Relaxed point defects in AgIn5S8 (Pmma)

Each is one defect in a periodic cell, named by the atoms that it adds and removes. Nearby atoms may have rearranged, and its site needn't be the most stable one. Unless it was free, the lattice is the bulk crystal's, which may come from another functional.

One S vacancy (Ag4In20S31, charge +2), loosely relaxed in r2SCAN:
55
Lattice="7.6911 -7.7049 0 -7.6911 -7.7049 0 0 0 -10.9052" pbc="T T T"
In 0.04 -3.881 -10.891
In 3.808 -3.883 -10.896
S -1.862 -13.271 -10.795
S -2.067 -9.65 -10.787
S -1.983 -5.567 -10.791
S -1.773 -1.941 -10.778
Ag 1.951 -7.785 -9.573
Ag -5.766 -8.301 -9.141
S -0.142 -11.548 -8.296
S -3.707 -3.844 -8.293
S -3.717 -11.559 -8.221
In -1.919 -9.549 -8.192
In 5.769 -9.549 -8.187
In -1.892 -5.853 -8.222
In 5.733 -5.849 -8.226
S -0.135 -3.853 -8.221
S -3.69 -7.711 -7.991
S -0.111 -7.714 -8.014
S 3.957 -7.714 -8.018
S 7.538 -7.703 -7.99
In 1.919 -11.456 -6.93
In 1.918 -3.879 -6.829
S -5.77 -5.873 -5.585
S -1.886 -9.582 -5.495
S 5.736 -9.575 -5.493
In -3.801 -7.77 -5.451
S -1.932 -5.88 -5.527
S 5.77 -5.876 -5.531
S 1.929 -9.55 -5.358
S -5.768 -9.548 -5.367
In 0.009 -7.701 -5.446
In 3.839 -7.698 -5.447
S 1.926 -5.873 -5.35
In -0.043 -0.056 -5.447
In -1.924 -11.6 -4.032
In -1.905 -3.894 -4.035
In -5.763 -5.785 -3.101
S 0.121 -7.721 -2.872
S 3.723 -7.72 -2.873
S -7.531 -7.63 -2.891
S -4 -7.631 -2.894
In -5.768 -9.531 -2.693
In 1.921 -9.539 -2.669
In 1.921 -5.865 -2.662
S 0.142 -3.842 -2.658
S 3.714 -3.843 -2.666
S 0.172 -11.61 -2.617
S 3.683 -11.608 -2.624
Ag -1.957 -7.599 -1.412
Ag 5.751 -7.6 -1.41
S 1.926 -9.959 -0.089
S 1.921 -5.683 -0.104
S 1.926 -2.109 -0.14
In -0.243 -11.301 -0.025
In 4.096 -11.299 -0.027

One S vacancy (Ag4In20S31, charge -2), loosely relaxed in r2SCAN:
55
Lattice="7.6911 -7.7049 0 -7.6911 -7.7049 0 0 0 -10.9052" pbc="T T T"
S -1.873 -13.342 -10.825
In -3.794 -11.559 -10.838
In 0.034 -11.556 -10.834
S -1.876 -9.773 -10.825
S -2.003 -5.618 -10.796
In -0.047 -3.855 -10.757
S -2.001 -2.087 -10.792
Ag -5.731 -7.676 -9.574
Ag 1.961 -7.733 -9.568
In -1.784 -13.512 -8.239
S -3.473 -11.559 -8.197
S 0.012 -11.556 -8.205
In -1.787 -9.601 -8.24
In 5.684 -9.511 -8.206
In -2.025 -5.894 -8.206
S -0.473 -3.856 -8.089
S -3.737 -7.764 -8.004
S -0.13 -7.657 -8.028
S 3.959 -7.655 -8.005
S 7.568 -7.748 -8.024
In 2.565 -11.559 -7.392
In 1.902 -3.845 -7.06
S -1.941 -9.529 -5.497
S 5.719 -9.504 -5.478
S -1.972 -5.907 -5.476
S 5.75 -5.882 -5.496
S 1.912 -9.536 -5.42
In -7.661 -7.684 -5.433
In -3.948 -7.73 -5.417
In 0.03 -7.721 -5.44
In 3.742 -7.681 -5.419
S -5.777 -5.872 -5.417
S 1.868 -5.828 -5.309
S 1.867 -1.873 -5.3
In -1.92 -11.558 -4.053
In -1.867 -3.854 -4.094
S 3.695 -11.556 -2.789
In 1.885 -9.551 -2.768
S -7.605 -7.697 -2.845
S -3.998 -7.706 -2.836
S 0.088 -7.71 -2.85
S 3.691 -7.704 -2.839
In -5.804 -5.858 -2.766
S 0.134 -11.557 -2.661
In -5.799 -9.555 -2.636
In 1.892 -5.853 -2.642
S 0.09 -3.852 -2.587
S 3.713 -3.852 -2.635
Ag -1.954 -7.689 -1.354
Ag 5.732 -7.723 -1.353
In -3.836 -3.851 -0.236
S 1.96 -13.316 -0.143
S 1.96 -9.796 -0.144
S 1.901 -5.595 -0.055
S 1.9 -2.114 -0.051

One In vacancy (Ag4In19S32, charge -3), loosely relaxed in r2SCAN:
55
Lattice="7.6911 -7.7049 0 -7.6911 -7.7049 0 0 0 -10.9052" pbc="T T T"
S -1.929 -13.333 -10.803
In 0.022 -11.557 -10.769
In 3.841 -11.558 -10.791
S -1.93 -9.782 -10.803
S -1.897 -5.628 -10.814
S -1.898 -2.078 -10.813
Ag -5.737 -7.681 -9.549
Ag 1.953 -7.729 -9.549
In -1.833 -13.506 -8.223
S -3.737 -11.557 -8.226
S -0.162 -11.558 -8.195
In -1.833 -9.61 -8.223
In 5.688 -9.608 -8.233
In -2.004 -5.802 -8.233
S -3.67 -3.852 -8.218
S -0.105 -3.853 -8.237
S -3.701 -7.757 -8.023
S 7.549 -7.76 -8.026
S 3.99 -7.654 -8.024
S -0.143 -7.649 -8.024
In 1.921 -3.852 -6.854
In 0.055 -15.335 -5.455
S -1.965 -9.521 -5.507
S 5.793 -9.528 -5.509
In 0.058 -7.783 -5.454
In 3.768 -7.79 -5.459
In -3.922 -7.62 -5.458
S -1.895 -5.884 -5.509
S 5.725 -5.889 -5.507
S -5.77 -9.569 -5.37
S 1.911 -9.527 -5.358
S -5.783 -5.888 -5.355
S 1.921 -5.839 -5.369
In -1.874 -11.557 -4.085
In -1.949 -3.853 -4.079
S -7.589 -7.737 -2.866
S -3.954 -7.733 -2.868
S 0.101 -7.672 -2.864
S 3.74 -7.677 -2.869
In 1.916 -9.549 -2.773
In -5.775 -5.86 -2.771
In -5.766 -9.545 -2.68
In 1.926 -5.866 -2.679
S 0.137 -3.854 -2.694
S 3.725 -3.853 -2.695
S 0.113 -11.557 -2.639
S 3.741 -11.556 -2.649
Ag -1.942 -7.702 -1.339
Ag 5.75 -7.709 -1.338
S 1.926 -13.337 -0.169
S 1.927 -9.778 -0.17
S 1.933 -5.618 -0.123
S 1.933 -2.088 -0.124
In -3.824 -11.558 -0.002
In 0.001 -3.853 -0.002

One interstitial S atom (Ag4In20S33, charge -2), loosely relaxed in r2SCAN:
57
Lattice="7.6911 -7.7049 0 -7.6911 -7.7049 0 0 0 -10.9052" pbc="T T T"
In 3.703 -11.564 -10.881
S -1.997 -5.58 -10.722
S -1.998 -2.136 -10.725
Ag -5.618 -7.675 -9.642
Ag 2.067 -7.746 -9.64
S -0.281 -11.558 -8.556
S 2.74 -11.554 -8.376
In -1.877 -9.544 -8.419
In 5.815 -5.866 -8.42
S -3.695 -11.558 -8.285
S 0.014 -3.855 -8.278
In -1.786 -5.893 -8.19
In -1.788 -1.816 -8.193
S -0.015 -15.385 -8.074
S -3.629 -7.721 -8.073
S -0.014 -7.735 -8.073
S 4.065 -7.69 -8.074
S -3.17 -3.854 -7.43
In 1.992 -3.854 -6.875
In 0.812 -11.556 -6.174
S -1.793 -13.548 -5.602
S -1.796 -9.567 -5.601
In -7.496 -7.689 -5.48
In 0.194 -7.724 -5.48
S -5.654 -9.594 -5.387
S 2.141 -9.39 -5.404
In -3.684 -7.794 -5.437
In 4.013 -7.618 -5.438
S -5.553 -6.019 -5.406
S -1.718 -5.974 -5.433
S 2.039 -5.82 -5.387
S -1.715 -1.734 -5.433
In -1.898 -11.559 -4.103
In -1.851 -3.854 -4.135
S -7.506 -7.72 -2.895
S 0.189 -7.689 -2.896
S 0.198 -11.56 -2.812
In 2.058 -9.496 -2.805
S -3.866 -7.784 -2.84
S 3.827 -7.624 -2.841
In -5.638 -5.913 -2.807
S 3.803 -11.559 -2.745
In -5.73 -9.545 -2.679
In 1.963 -5.862 -2.681
S 0.17 -3.853 -2.682
S 3.736 -3.851 -2.733
Ag -1.833 -7.565 -1.359
Ag 5.854 -7.857 -1.346
S 1.885 -13.372 -0.298
S 1.888 -9.75 -0.3
In -0.075 -11.558 -0.226
S -1.997 -13.362 -0.061
S -1.999 -9.756 -0.061
S 1.894 -5.621 -0.137
S 1.893 -2.091 -0.139
In -0.039 -3.858 -0.029
In 3.809 -3.855 -0.033

One interstitial S atom (Ag4In20S33, charge -1, atomic moments summing to 0.6 μB), relaxed in r2SCAN:
57
Lattice="7.6911 -7.7049 0 -7.6911 -7.7049 0 0 0 -10.9052" pbc="T T T"
S -1.965 -5.58 -10.743
S -1.965 -2.128 -10.743
Ag -5.651 -7.675 -9.627
Ag 2.04 -7.738 -9.626
S -0.331 -11.559 -8.474
S 2.789 -11.559 -8.42
In -1.921 -9.533 -8.379
In 5.771 -5.881 -8.381
S -3.709 -11.559 -8.284
S 0.027 -3.855 -8.28
In -1.768 -5.889 -8.209
In -1.766 -1.821 -8.208
S -0.03 -15.37 -8.06
S -3.651 -7.69 -8.051
S -0.03 -7.748 -8.06
S 4.04 -7.724 -8.052
S -3.147 -3.855 -7.438
In 1.995 -3.854 -6.856
In 1.089 -11.558 -6.4
S -1.802 -13.539 -5.598
S -1.802 -9.579 -5.598
In -3.69 -7.776 -5.452
In -7.539 -7.686 -5.465
In 0.151 -7.727 -5.465
In 4.001 -7.636 -5.454
S -5.658 -9.566 -5.389
S 2.081 -9.441 -5.386
S -5.61 -5.971 -5.385
S -1.737 -5.966 -5.435
S 2.032 -5.847 -5.389
S -1.737 -1.743 -5.434
In -1.907 -11.559 -4.092
In -1.844 -3.854 -4.11
S -3.879 -7.758 -2.881
S -7.52 -7.726 -2.886
S 0.171 -7.687 -2.886
S 3.813 -7.654 -2.882
S 0.192 -11.558 -2.803
S 3.779 -11.558 -2.763
In 2.006 -9.5 -2.775
In -5.686 -5.912 -2.775
In -5.728 -9.545 -2.686
In 1.964 -5.868 -2.686
S 0.187 -3.854 -2.69
S 3.736 -3.854 -2.73
Ag 5.817 -7.813 -1.354
Ag -1.874 -7.601 -1.353
S 1.905 -13.351 -0.271
S 1.905 -9.766 -0.272
In -0.039 -11.559 -0.19
In 3.778 -11.558 -0.087
S 1.925 -5.628 -0.142
S 1.925 -2.081 -0.142
S -1.96 -13.352 -0.027
S -1.96 -9.766 -0.026
In 0.004 -3.854 -0.032
In 3.832 -3.854 -0.04

One interstitial Ag atom (Ag5In20S32, charge +1), relaxed in r2SCAN:
57
Lattice="7.6911 -7.7049 0 -7.6911 -7.7049 0 0 0 -10.9052" pbc="T T T"
Ag -3.911 -7.701 -10.886
In -0.039 -11.558 -10.833
In 3.807 -11.562 -10.835
In -0.043 -3.855 -10.835
In 3.805 -3.846 -10.836
S -1.959 -13.302 -10.712
S -1.982 -9.742 -10.71
S -1.982 -5.67 -10.71
S -1.959 -2.104 -10.709
Ag 1.906 -7.706 -9.536
Ag -5.981 -7.727 -9.217
S -0.179 -11.567 -8.164
S -3.759 -11.527 -8.158
In 5.66 -9.568 -8.152
In 5.656 -5.838 -8.154
S -3.758 -3.881 -8.157
S -0.177 -3.841 -8.165
In -1.928 -9.557 -8.133
In -1.927 -5.85 -8.133
S -3.753 -7.703 -7.951
S -0.14 -7.705 -7.964
S 3.879 -7.705 -7.948
S 7.411 -7.702 -7.884
In 1.874 -11.565 -6.778
In 1.875 -3.848 -6.777
S 5.717 -9.562 -5.455
S 5.718 -5.849 -5.457
S -1.943 -9.527 -5.449
In -3.868 -7.704 -5.376
In 0.013 -7.703 -5.427
In 3.817 -7.706 -5.381
S -1.945 -5.88 -5.449
S 1.909 -9.561 -5.308
S -5.806 -9.524 -5.316
In 7.622 -7.705 -5.346
S -5.808 -5.886 -5.315
S 1.911 -5.849 -5.308
In -1.944 -11.554 -3.986
In -1.945 -3.856 -3.983
S 0.211 -7.706 -2.886
S -7.621 -7.707 -2.803
S -4 -7.705 -2.8
S 3.742 -7.707 -2.819
S 3.687 -11.586 -2.609
S 0.107 -11.547 -2.596
In -5.836 -9.56 -2.637
In 1.96 -9.571 -2.612
In -5.837 -5.852 -2.633
In 1.962 -5.842 -2.611
S 0.11 -3.863 -2.597
S 3.688 -3.826 -2.609
Ag -1.725 -7.707 -1.485
Ag 5.715 -7.704 -1.227
S 1.908 -13.374 -0.051
S 1.882 -9.812 -0.054
S 1.881 -5.598 -0.054
S 1.9 -2.038 -0.051

One interstitial In atom (Ag4In21S32, charge +3), loosely relaxed in r2SCAN:
57
Lattice="7.6911 -7.7049 0 -7.6911 -7.7049 0 0 0 -10.9052" pbc="T T T"
In 0.019 -11.553 -10.888
In 3.865 -11.506 -10.902
In -3.815 -7.689 -10.855
In 0.021 -3.836 -10.89
S -1.869 -13.285 -10.783
S -2.001 -9.681 -10.764
S -2.007 -5.729 -10.768
S -1.871 -2.114 -10.785
Ag 1.93 -7.702 -9.582
Ag -6.046 -7.733 -9.342
S -0.124 -11.566 -8.244
S -3.7 -11.513 -8.243
In 5.685 -9.563 -8.208
In 5.69 -5.832 -8.208
S -3.701 -3.888 -8.24
S -0.123 -3.83 -8.247
In -1.861 -9.585 -8.135
S -3.711 -7.697 -8.102
In -1.857 -5.814 -8.142
S -0.118 -7.701 -8.026
S 3.915 -7.696 -8.016
S 7.428 -7.701 -7.937
In 1.936 -3.856 -6.851
In 1.937 -11.542 -6.847
S 5.754 -9.559 -5.522
S -1.927 -9.499 -5.493
In 0.068 -7.699 -5.492
S -1.923 -5.898 -5.496
S 5.759 -5.839 -5.522
S 1.952 -9.558 -5.368
S -5.751 -9.501 -5.406
In -3.838 -7.694 -5.442
In 3.853 -7.695 -5.439
In 7.643 -7.7 -5.402
S -5.755 -5.896 -5.402
S 1.948 -5.837 -5.366
In -1.919 -11.557 -4.045
In -1.922 -3.842 -4.046
S 0.266 -7.7 -2.953
S -7.558 -7.699 -2.868
S 3.78 -7.696 -2.866
In 1.871 -13.515 -2.753
S -3.981 -7.698 -2.818
In 1.877 -1.88 -2.761
S 3.717 -11.587 -2.652
In 2.013 -9.564 -2.679
In 2.005 -5.831 -2.679
S 3.718 -3.808 -2.654
S 0.137 -11.538 -2.637
S 0.138 -3.86 -2.641
Ag -1.728 -7.751 -1.662
Ag 5.775 -7.7 -1.318
S 1.902 -9.823 -0.107
S -5.66 -9.682 -0.134
S -5.663 -5.721 -0.128
S 1.896 -5.578 -0.106
In 3.864 -3.902 0

One interstitial In atom (Ag4In21S32, charge +1), relaxed in r2SCAN:
57
Lattice="7.6911 -7.7049 0 -7.6911 -7.7049 0 0 0 -10.9052" pbc="T T T"
In -0.035 -11.457 -10.862
In 3.845 -11.488 -10.875
In -0.034 -3.897 -10.86
In 3.844 -3.86 -10.864
S -1.924 -13.295 -10.732
S -1.956 -9.731 -10.735
S -1.955 -5.618 -10.737
S -1.927 -2.055 -10.734
In -7.473 -7.668 -10.626
Ag -4.306 -7.677 -10.452
Ag 1.887 -7.681 -9.544
S -3.726 -11.527 -8.191
S -0.151 -11.535 -8.194
In -1.9 -9.505 -8.164
In -1.909 -5.834 -8.163
S -3.729 -3.815 -8.194
S -0.153 -3.81 -8.196
In 5.711 -9.521 -8.135
In 5.716 -5.819 -8.126
S -3.717 -7.674 -8
S -0.107 -7.667 -7.968
S 3.913 -7.672 -7.98
S 7.549 -7.674 -7.969
In 1.918 -11.502 -6.809
In 1.914 -3.842 -6.814
S -1.954 -9.499 -5.49
S 5.728 -9.51 -5.476
S -1.957 -5.842 -5.491
S 5.731 -5.839 -5.473
S -5.793 -9.517 -5.359
In -3.878 -7.675 -5.43
In -0.03 -7.668 -5.407
In 3.787 -7.673 -5.425
In 7.649 -7.679 -5.387
S -5.795 -5.834 -5.365
S 1.881 -9.514 -5.322
S 1.882 -5.828 -5.321
In -1.972 -11.514 -4.036
In -1.968 -3.828 -4.033
S -3.994 -7.67 -2.864
S 3.629 -7.673 -2.871
S -7.579 -7.673 -2.825
S 0.061 -7.668 -2.841
In -5.765 -9.561 -2.714
In -5.769 -5.778 -2.726
S 0.089 -11.531 -2.632
S 3.691 -11.511 -2.637
In 1.843 -9.519 -2.635
In 1.853 -5.819 -2.634
S 0.093 -3.81 -2.629
S 3.693 -3.831 -2.632
Ag 5.583 -7.691 -1.417
Ag -1.974 -7.674 -1.304
S 1.952 -13.298 -0.13
S 1.891 -9.754 -0.078
S 1.891 -5.597 -0.075
S 1.948 -2.052 -0.122

One interstitial In atom (Ag4In21S32, charge +2, atomic moments summing to 0.7 μB), loosely relaxed in r2SCAN:
57
Lattice="7.6911 -7.7049 0 -7.6911 -7.7049 0 0 0 -10.9052" pbc="T T T"
In 3.845 -11.482 -10.861
In -0.043 -11.45 -10.869
In -0.044 -3.901 -10.865
In 3.843 -3.862 -10.858
S -1.891 -13.326 -10.731
S -1.988 -9.745 -10.741
S -1.99 -5.604 -10.74
S -1.892 -2.022 -10.731
In -7.474 -7.669 -10.614
Ag -4.265 -7.674 -10.458
Ag 1.913 -7.674 -9.537
S -3.736 -11.525 -8.2
S -0.169 -11.536 -8.208
In -1.905 -9.505 -8.155
In -1.909 -5.841 -8.155
S -3.738 -3.822 -8.199
S -0.171 -3.81 -8.207
In 5.699 -9.531 -8.124
In 5.703 -5.815 -8.122
S -3.718 -7.674 -7.997
S -0.105 -7.672 -7.971
S 3.921 -7.673 -7.978
S 7.546 -7.675 -8.045
In 1.89 -11.501 -6.823
In 1.891 -3.844 -6.826
S -1.955 -9.51 -5.484
S 5.747 -9.494 -5.47
S 5.745 -5.853 -5.469
S -1.958 -5.836 -5.484
S -5.806 -9.503 -5.37
In -3.87 -7.675 -5.429
In -0.029 -7.67 -5.406
In 3.786 -7.674 -5.423
In 7.656 -7.674 -5.39
S -5.805 -5.846 -5.375
S 1.888 -9.521 -5.322
S 1.89 -5.823 -5.323
In -1.954 -11.518 -4.018
In -1.95 -3.828 -4.018
S -4.001 -7.671 -2.865
S 3.645 -7.672 -2.863
S -7.579 -7.672 -2.814
S 0.079 -7.669 -2.837
In -5.768 -9.557 -2.724
In -5.767 -5.783 -2.731
S 0.103 -11.538 -2.622
S 3.693 -11.518 -2.616
In 1.86 -9.521 -2.637
In 1.864 -5.817 -2.639
S 0.105 -3.804 -2.62
S 3.691 -3.824 -2.615
Ag 5.622 -7.681 -1.42
Ag -1.98 -7.674 -1.329
S 1.881 -13.363 -0.121
S 1.909 -9.775 -0.069
S 1.91 -5.57 -0.069
S 1.876 -1.983 -0.116

S in place of one Ag atom (Ag3In20S33, charge +3), loosely relaxed in r2SCAN:
56
Lattice="7.6911 -7.7049 0 -7.6911 -7.7049 0 0 0 -10.9052" pbc="T T T"
S -1.871 -13.368 -10.775
S -1.88 -2.054 -10.774
S -1.913 -9.794 -10.749
S -1.931 -5.627 -10.742
S -5.766 -7.76 -9.728
Ag 1.89 -7.693 -9.6
S -4.206 -7.739 -8.594
S -0.049 -11.655 -8.223
S -3.674 -11.536 -8.225
In -1.736 -9.757 -8.219
In 5.706 -9.535 -8.217
In 5.715 -5.876 -8.22
In -1.742 -5.654 -8.214
S -3.679 -3.876 -8.226
S -0.054 -3.757 -8.223
S -0.253 -7.703 -8.039
S 3.906 -7.702 -8.018
S 7.523 -7.712 -7.969
In 1.981 -11.563 -6.802
In 1.983 -3.845 -6.808
S -1.975 -9.495 -5.589
S -1.976 -5.906 -5.584
S 5.761 -9.546 -5.533
In 0.017 -7.699 -5.453
S 5.762 -5.857 -5.534
S -5.701 -9.473 -5.404
S 1.913 -9.545 -5.368
In 3.837 -7.702 -5.436
In 7.671 -7.702 -5.414
S -5.703 -5.934 -5.394
S 1.914 -5.855 -5.367
In -3.786 -7.702 -5.142
In -1.954 -11.556 -4.059
In -1.947 -3.841 -4.056
S -7.574 -7.7 -2.872
S 0.101 -7.699 -2.891
S 3.711 -7.699 -2.875
S 0.126 -11.558 -2.689
S 3.695 -11.575 -2.667
In -5.794 -9.545 -2.743
In 1.911 -9.535 -2.666
S -3.959 -7.704 -2.689
In 1.911 -5.866 -2.666
In -5.791 -5.848 -2.729
S 0.133 -3.833 -2.674
S 3.688 -3.818 -2.654
Ag 5.715 -7.711 -1.37
Ag -1.852 -7.708 -1.257
S 1.981 -13.337 -0.115
S 1.917 -9.843 -0.1
S 1.919 -5.538 -0.099
S 1.991 -2.041 -0.079
In -3.744 -11.625 -0.007
In -0.031 -11.558 -0.023
In -0.054 -3.866 -0.013
In -3.773 -3.793 -0.012

S in place of one Ag atom (Ag3In20S33, charge +1), loosely relaxed in r2SCAN:
56
Lattice="7.6911 -7.7049 0 -7.6911 -7.7049 0 0 0 -10.9052" pbc="T T T"
In -3.796 -11.545 -10.881
In -0.146 -11.53 -10.872
In -3.795 -3.862 -10.881
In -0.148 -3.877 -10.873
S -1.948 -13.351 -10.78
S -1.948 -2.054 -10.781
S -1.978 -9.739 -10.741
S -1.979 -5.67 -10.741
S -5.251 -7.705 -10.312
Ag 1.939 -7.703 -9.594
S -0.164 -11.558 -8.22
S -3.716 -11.547 -8.224
In 5.748 -9.512 -8.205
In 5.748 -5.896 -8.203
S -3.716 -3.862 -8.223
S -0.163 -3.849 -8.22
In -1.908 -9.532 -8.147
In -1.908 -5.876 -8.148
S -0.079 -7.704 -7.985
S 3.911 -7.704 -7.994
S 7.551 -7.704 -8.017
S -3.67 -7.704 -7.889
In 1.908 -11.522 -6.86
In 1.909 -3.886 -6.862
S -1.866 -9.567 -5.46
S 5.739 -9.552 -5.506
In 7.671 -7.705 -5.515
S 5.739 -5.857 -5.505
S -1.867 -5.84 -5.46
S -5.757 -9.551 -5.43
In -3.771 -7.704 -5.411
In 0.037 -7.704 -5.415
In 3.838 -7.705 -5.411
S -5.757 -5.857 -5.429
S 1.936 -9.558 -5.329
S 1.936 -5.85 -5.329
In -1.918 -11.584 -4.013
In -1.92 -3.824 -4.012
S -7.578 -7.705 -2.968
S -3.958 -7.704 -2.911
In -5.771 -9.549 -2.845
S 0.133 -7.703 -2.832
S 3.708 -7.703 -2.829
In -5.771 -5.861 -2.844
S 0.142 -11.582 -2.616
S 3.7 -11.58 -2.632
In 1.915 -9.557 -2.633
In 1.917 -5.849 -2.634
S 0.142 -3.825 -2.617
S 3.702 -3.829 -2.634
Ag -1.958 -7.705 -1.369
Ag 5.787 -7.702 -1.394
S 1.839 -13.559 -0.222
S 1.839 -1.85 -0.221
S 1.891 -9.94 -0.065
S 1.89 -5.466 -0.064

S in place of one Ag atom (Ag3In20S33, charge +2, atomic moments summing to 0.7 μB), loosely relaxed in r2SCAN:
56
Lattice="7.6911 -7.7049 0 -7.6911 -7.7049 0 0 0 -10.9052" pbc="T T T"
In -3.792 -11.587 -10.852
In -0.223 -11.358 -10.873
In -0.223 -4.049 -10.874
In -3.792 -3.821 -10.851
S -1.877 -13.318 -10.785
S -1.877 -2.089 -10.785
S -2.062 -9.675 -10.732
S -4.73 -7.704 -10.717
S -2.061 -5.732 -10.732
Ag 1.925 -7.703 -9.528
S -3.716 -11.565 -8.22
S -0.168 -11.532 -8.237
In 5.797 -9.51 -8.207
In 5.796 -5.899 -8.207
S -0.167 -3.876 -8.237
S -3.716 -3.843 -8.22
In -1.959 -9.534 -8.115
In -1.957 -5.874 -8.115
S -0.134 -7.705 -7.976
S 3.95 -7.704 -8.008
S 7.603 -7.704 -8.035
S -3.754 -7.703 -7.918
In 1.898 -11.508 -6.864
In 1.898 -3.9 -6.863
S -1.899 -9.558 -5.45
S 5.732 -9.558 -5.501
In 7.658 -7.703 -5.521
S -1.897 -5.85 -5.45
S 5.732 -5.849 -5.5
S -5.789 -9.566 -5.423
In -3.833 -7.703 -5.441
In 0.018 -7.705 -5.409
In 3.837 -7.704 -5.421
S -5.79 -5.841 -5.423
S 1.926 -9.548 -5.326
S 1.925 -5.861 -5.327
In -1.934 -11.582 -4
In -1.934 -3.826 -4
S -7.589 -7.704 -2.962
S -3.991 -7.704 -2.951
In -5.805 -9.555 -2.841
S 0.15 -7.704 -2.826
S 3.725 -7.705 -2.825
In -5.805 -5.853 -2.84
S 0.133 -11.58 -2.576
S 3.682 -11.598 -2.595
In 1.94 -9.558 -2.638
In 1.941 -5.851 -2.639
S 0.133 -3.828 -2.577
S 3.682 -3.809 -2.595
Ag -1.955 -7.704 -1.479
Ag 5.798 -7.704 -1.365
S -5.798 -9.399 -0.126
S -5.798 -6.008 -0.126
S 1.888 -5.485 -0.051
S 1.888 -9.923 -0.05

S in place of one In atom (Ag4In19S33, charge +1), loosely relaxed in r2SCAN:
56
Lattice="7.6911 -7.7049 0 -7.6911 -7.7049 0 0 0 -10.9052" pbc="T T T"
In 0.026 -3.891 -10.876
In 3.821 -3.891 -10.869
S -1.911 -13.289 -10.786
S -2.023 -9.718 -10.793
S -1.923 -5.595 -10.787
S -1.83 -2.022 -10.794
Ag -5.745 -7.843 -9.555
Ag 1.952 -7.815 -9.579
S -0.142 -11.535 -8.302
S -3.714 -3.837 -8.304
S -3.72 -11.535 -8.187
In -1.934 -9.519 -8.22
In 5.777 -9.521 -8.225
In -1.927 -5.829 -8.219
In 5.773 -5.827 -8.22
S -0.136 -3.826 -8.196
S 7.583 -7.668 -8.061
S -3.74 -7.668 -8.049
S -0.128 -7.689 -8.023
S 3.974 -7.688 -8.024
In 1.918 -11.57 -6.921
In 1.913 -3.823 -6.802
In 0.066 -15.26 -5.526
S -2.005 -9.451 -5.491
S 5.851 -9.448 -5.49
In -0.004 -7.693 -5.46
In 3.852 -7.693 -5.46
In -3.906 -7.554 -5.512
S -1.933 -5.825 -5.52
S 5.783 -5.832 -5.519
S 1.927 -9.542 -5.429
S -5.767 -5.81 -5.384
S -5.772 -9.469 -5.32
S 1.927 -5.85 -5.35
In -1.895 -11.482 -4.049
In -1.933 -3.774 -4.046
S 0.115 -7.76 -2.894
S 3.724 -7.755 -2.895
In 1.923 -9.665 -2.753
S 0.113 -11.592 -2.683
S 3.735 -11.594 -2.699
S -4.092 -7.654 -2.74
S -7.432 -7.644 -2.705
In 1.916 -5.933 -2.653
S 0.132 -3.892 -2.673
S 3.73 -3.9 -2.674
In 1.941 -2.032 -2.69
S -5.792 -6.298 -2.346
Ag -1.944 -7.634 -1.374
Ag 5.693 -7.648 -1.331
S -5.773 -5.928 -0.34
In -0.152 -11.423 -0.129
S 1.926 -9.914 -0.141
S 1.923 -5.684 -0.103
In -3.696 -3.743 -0.141
S 1.923 -2.152 -0.131

Ag in place of one S atom (Ag5In20S31, charge +1), loosely relaxed in r2SCAN:
56
Lattice="7.6911 -7.7049 0 -7.6911 -7.7049 0 0 0 -10.9052" pbc="T T T"
In -3.842 -11.558 -10.891
In -0.012 -11.558 -10.826
S -1.97 -5.6 -10.839
S -1.972 -2.107 -10.837
S -1.928 -13.328 -10.722
S -1.928 -9.788 -10.72
Ag -5.668 -7.695 -9.602
Ag 2.024 -7.715 -9.605
In 5.897 -9.288 -8.414
In -1.79 -6.124 -8.417
S -3.763 -11.558 -8.195
S -0.103 -11.558 -8.176
In -1.916 -9.622 -8.155
In 5.776 -5.789 -8.158
S -0.234 -3.854 -8.221
S -0.034 -15.323 -8.002
S -0.032 -7.795 -8.004
S -3.712 -7.702 -8.008
S 3.977 -7.707 -8.008
In 2.214 -11.558 -7.062
Ag -2.784 -3.854 -7.1
In 1.87 -3.853 -6.806
S 5.733 -9.579 -5.506
S -1.98 -9.52 -5.5
S 5.712 -5.891 -5.502
S -1.958 -5.833 -5.506
In -0.007 -15.364 -5.42
S 1.871 -9.555 -5.359
S -5.809 -9.535 -5.365
In -0.008 -7.753 -5.421
In 3.771 -7.768 -5.431
In -3.92 -7.642 -5.432
S -5.82 -5.857 -5.359
S 1.882 -5.877 -5.365
In -1.918 -11.558 -4.048
In -1.888 -3.853 -3.957
S -7.623 -7.734 -2.855
S -3.993 -7.688 -2.863
S 0.068 -7.678 -2.856
S 3.697 -7.723 -2.862
S 3.664 -11.558 -2.754
In -5.758 -9.537 -2.657
In 1.847 -9.534 -2.685
In -5.844 -5.878 -2.685
In 1.932 -5.873 -2.657
S 3.707 -3.853 -2.662
S 0.104 -11.558 -2.628
S 0.167 -3.852 -2.648
Ag -1.979 -7.74 -1.326
Ag 5.711 -7.674 -1.325
In 3.815 -11.558 -0.213
S 1.935 -13.311 -0.105
S 1.934 -9.805 -0.105
S 1.91 -5.62 -0.095
S 1.911 -2.086 -0.095
In 0.019 -3.852 -0.009
